Relaxed structures: Fdd2 Sr3P4(100) on Fd-3m Ge(100)

1 cell of Sr3P4(100) on 3 of Ge(100), with [001] along [001]; the film is strained by −2.2% and −3.1% in the plane and +1.7% along its normal. The learned potential PET-MAD placed the film on the substrate, for up to three pairs of terminations. DFT then relaxed up to 6 Å on each side of the interface, with the rest of the substrate held and the rest of the film rigid, and the same atoms of each slab alone.

The interface (48 Ge, 6 H, 28 P and 21 Sr atoms), relaxed in r2SCAN+rVV10:
103
Lattice="4.0008 4.0008 0 -8.0016 4.0008 0 0 0 64" pbc="T T F"
H -2.807 2.016 7.657
H -1.188 2.007 7.662
H 1.194 2.016 7.657
H -5.189 6.008 7.662
H -2.807 6.016 7.657
H -1.188 6.008 7.662
Ge -3.996 2.009 8.601
Ge 0.005 2.009 8.601
Ge -3.996 6.01 8.601
Ge 0.003 0.008 9.978
Ge -3.997 4.009 9.978
Ge 0.003 4.009 9.978
Ge -5.998 4.005 11.387
Ge -1.997 4.005 11.387
Ge 2.004 4.005 11.387
Ge -2 2.005 12.808
Ge 2.001 2.005 12.808
Ge -2 6.005 12.808
Ge -4.001 2 14.225
Ge 0 2 14.225
Ge -4.001 6.001 14.225
Ge 0 0 15.639
Ge -4.001 4.001 15.639
Ge 0 4.001 15.639
Ge -6.001 4.001 17.054
Ge -2 4.001 17.054
Ge 2 4.001 17.054
Ge -2 2 18.468
Ge 2 2 18.468
Ge -2 6.001 18.468
Ge -4.001 2 19.883
Ge 0 2 19.883
Ge -4.001 6.001 19.883
Ge 0 0 21.297
Ge -4.001 4.001 21.297
Ge 0 4.001 21.297
Ge -6.001 4.001 22.712
Ge -2 4.001 22.712
Ge 2 4.001 22.712
Ge -2 2 24.127
Ge 2 2 24.127
Ge -2 6.001 24.127
Ge -0.005 2.07 25.544
Ge 0.01 5.983 25.51
Ge -4.014 5.95 25.565
Ge 0.014 0.032 26.855
Ge -4.039 3.891 26.989
Ge -0.081 4.078 27.018
Ge 2.041 4.031 28.258
Ge -6.087 3.828 28.382
Ge -2.107 4.142 28.505
Ge -5.587 5.961 29.492
Ge -1.537 2.022 29.671
Ge -2.886 6.035 30.091
P 0.491 1.927 30.916
P -3.351 2.082 31.291
Sr -5.376 4.032 32.314
Sr -1.239 4.006 32.306
Sr 2.701 3.949 32.419
P -3.299 2.008 33.544
P 0.77 1.883 33.896
P -3.222 3.96 34.585
P -7.319 3.959 34.912
Sr -1.212 5.928 36.02
Sr -1.312 1.986 36.095
Sr -5.266 5.906 36.119
P -7.257 3.887 37.264
P 0.667 3.941 37.459
P -5.336 3.939 38.365
P -1.254 3.891 38.556
Sr -3.254 1.899 39.724
Sr -3.288 5.943 39.691
Sr 0.778 1.887 39.761
P -1.286 3.924 40.888
P 2.794 3.842 41.091
P -1.21 5.841 41.992
P -5.292 5.925 42.191
Sr -3.226 3.887 43.314
Sr -7.253 3.896 43.354
Sr 0.713 3.942 43.391
P -5.256 5.888 44.519
P -1.333 1.941 44.713
P -3.336 5.939 45.62
P -3.255 1.891 45.81
Sr -5.289 3.943 46.946
Sr -1.254 3.899 46.978
Sr 2.779 3.888 47.016
P -3.286 1.924 48.142
P 0.794 1.842 48.345
P -3.211 3.841 49.247
P -7.292 3.925 49.446
Sr -5.309 5.926 50.59
Sr -1.117 5.852 50.584
Sr -1.282 1.99 50.655
P -7.3 3.857 51.678
P 1.112 4.096 52.484
P -5.456 3.871 52.891
P -1.058 3.927 52.973
Sr -3.356 5.644 53.733
Sr 0.372 1.629 54.079
Sr -3.999 2.053 55.123
P -1.388 3.458 55.275
P -2.658 4.79 56.36

The strained slab of Fdd2 Sr3P4(100) alone (28 P and 21 Sr atoms), relaxed in r2SCAN+rVV10:
49
Lattice="4.0008 4.0008 0 -8.0016 4.0008 0 0 0 38.4" pbc="T T F"
P -3.431 1.968 6.761
P 0.871 1.738 6.931
Sr -1.259 3.775 7.575
Sr 2.629 4.01 7.692
Sr -5.321 3.793 7.923
P -3.328 1.907 9.004
P 0.746 1.982 9.144
P -3.195 3.965 9.941
P -7.356 3.925 10.208
Sr -1.221 5.884 11.322
Sr -1.353 1.969 11.374
Sr -5.26 5.895 11.358
P -7.278 3.888 12.516
P 0.646 3.942 12.71
P -5.357 3.939 13.617
P -1.275 3.892 13.807
Sr -3.309 5.944 14.943
Sr -3.275 1.899 14.975
Sr 0.757 1.888 15.012
P -1.307 3.925 16.139
P 2.773 3.843 16.342
P -1.231 5.841 17.244
P -5.313 5.926 17.442
Sr -7.274 3.897 18.606
Sr -3.247 3.887 18.566
Sr 0.692 3.943 18.642
P -5.277 5.888 19.77
P -1.354 1.941 19.964
P -3.357 5.94 20.871
P -3.276 1.891 21.061
Sr -5.31 3.943 22.197
Sr -1.275 3.9 22.23
Sr 2.758 3.888 22.267
P -3.307 1.924 23.394
P 0.773 1.842 23.596
P -3.232 3.841 24.498
P -7.313 3.925 24.697
Sr -5.33 5.926 25.841
Sr -1.138 5.853 25.835
Sr -1.303 1.99 25.906
P -7.321 3.857 26.93
P 1.091 4.096 27.735
P -5.477 3.871 28.143
P -1.079 3.927 28.225
Sr -3.377 5.644 28.985
Sr 0.351 1.63 29.33
Sr -4.02 2.054 30.374
P -1.409 3.459 30.527
P -2.679 4.791 31.611
